Relaxed surfaces of MnRuSb6 (C2/m)

Miller indices refer to the conventional cell with roughly a = 13.3 Å, b = 9.4 Å, c = 9.4 Å, beta = 134.9°. A slab's termination, or an adsorbate's site, needn't be the most stable one. Unless it was free, the lattice is the bulk crystal's, which may come from another functional.

A (010) slab (4 Mn, 4 Ru and 24 Sb atoms, net moment 12.1 μB), relaxed in RPBE with the first 16 atoms held:
32
Lattice="9.5294 0 0 -0.0489 9.5301 0 0 0 22.4393" pbc="T T F"
Sb 8.058 4.73 6.061
Sb 1.422 4.8 6.061
Sb 9.479 1.398 6.377
Sb 0.001 8.132 6.377
Mn 2.375 2.387 6.901
Ru 7.175 2.431 6.934
Ru 2.306 7.099 6.934
Mn 7.106 7.143 6.901
Sb 6.244 0.066 7.683
Sb 4.813 3.306 7.731
Sb 4.667 6.224 7.731
Sb 3.236 9.465 7.683
Sb 8.039 3.147 9.237
Sb 1.44 3.335 9.237
Sb 8.041 6.195 9.237
Sb 1.441 6.383 9.237
Sb 6.281 0.005 10.652
Sb 3.199 9.525 10.652
Sb 4.788 3.295 10.751
Sb 4.692 6.235 10.751
Mn 2.381 2.396 11.581
Ru 7.125 2.369 11.638
Mn 7.1 7.134 11.581
Ru 2.355 7.161 11.638
Sb -0.006 1.394 12.009
Sb 9.486 8.136 12.009
Sb 8.057 4.739 12.368
Sb 1.423 4.791 12.368
Sb 5.975 1.353 13.742
Sb 3.505 8.177 13.742
Sb 3.05 1.545 14.045
Sb 6.431 7.985 14.045

A (010) slab with CO added as an adsorbate (1 C, 4 Mn, 1 O, 4 Ru and 24 Sb atoms, net moment 7.4 μB), relaxed in RPBE with the first 16 atoms held:
34
Lattice="9.5294 0 0 -0.0489 9.5301 0 0 0 22.4393" pbc="T T F"
Sb 3.068 1.522 5.886
Sb 6.412 8.008 5.886
Sb 5.995 1.383 6.19
Sb 3.485 8.147 6.19
Sb 8.066 4.746 7.575
Sb 1.415 4.785 7.575
Sb 9.52 1.392 7.936
Sb -0.04 8.138 7.936
Mn 2.37 2.383 8.331
Ru 7.135 2.383 8.331
Ru 2.346 7.148 8.331
Mn 7.11 7.148 8.331
Sb 6.279 0.047 9.237
Sb 4.801 3.299 9.19
Sb 4.679 6.231 9.19
Sb 3.201 9.484 9.237
Sb 8.091 6.17 10.617
Sb 1.485 3.229 10.739
Sb 8.055 3.193 10.709
Sb 1.482 6.278 10.716
Sb 4.765 3.263 12.232
Sb 4.688 6.202 12.203
Sb 6.247 0.063 12.26
Sb 3.182 9.515 12.253
Ru 7.191 2.426 12.991
Ru 2.327 7.1 13.01
Mn 7.155 7.13 12.98
Mn 2.373 2.371 13.097
Sb 0.01 1.417 13.433
Sb 0.023 8.122 13.62
Sb 1.452 4.741 13.714
Sb 8.059 4.721 13.896
C 3.018 1.963 14.743
O 3.428 1.708 15.809

A (010) slab (4 Mn, 4 Ru and 24 Sb atoms, net moment 12.2 μB), relaxed in RPBE with the first 16 atoms held:
32
Lattice="9.5294 0 0 -0.0489 9.5301 0 0 0 22.4393" pbc="T T F"
Sb 3.068 1.522 5.886
Sb 6.412 8.008 5.886
Sb 5.995 1.383 6.19
Sb 3.485 8.147 6.19
Sb 8.066 4.746 7.575
Sb 1.415 4.785 7.575
Sb 9.52 1.392 7.936
Sb -0.04 8.138 7.936
Mn 2.37 2.383 8.331
Ru 7.135 2.383 8.331
Ru 2.346 7.148 8.331
Mn 7.11 7.148 8.331
Sb 6.279 0.047 9.237
Sb 4.801 3.299 9.19
Sb 4.679 6.231 9.19
Sb 3.201 9.484 9.237
Sb 1.418 3.325 10.649
Sb 8.067 6.201 10.645
Sb 8.013 3.207 10.719
Sb 1.469 6.319 10.717
Sb 4.81 3.311 12.209
Sb 4.674 6.221 12.206
Sb 6.248 0.073 12.256
Sb 3.233 9.456 12.254
Mn 2.367 2.386 13.005
Ru 7.171 2.441 13.014
Ru 2.311 7.087 13.009
Mn 7.12 7.142 12.999
Sb 9.475 1.398 13.547
Sb 0.007 8.131 13.546
Sb 8.057 4.74 13.885
Sb 1.421 4.792 13.883
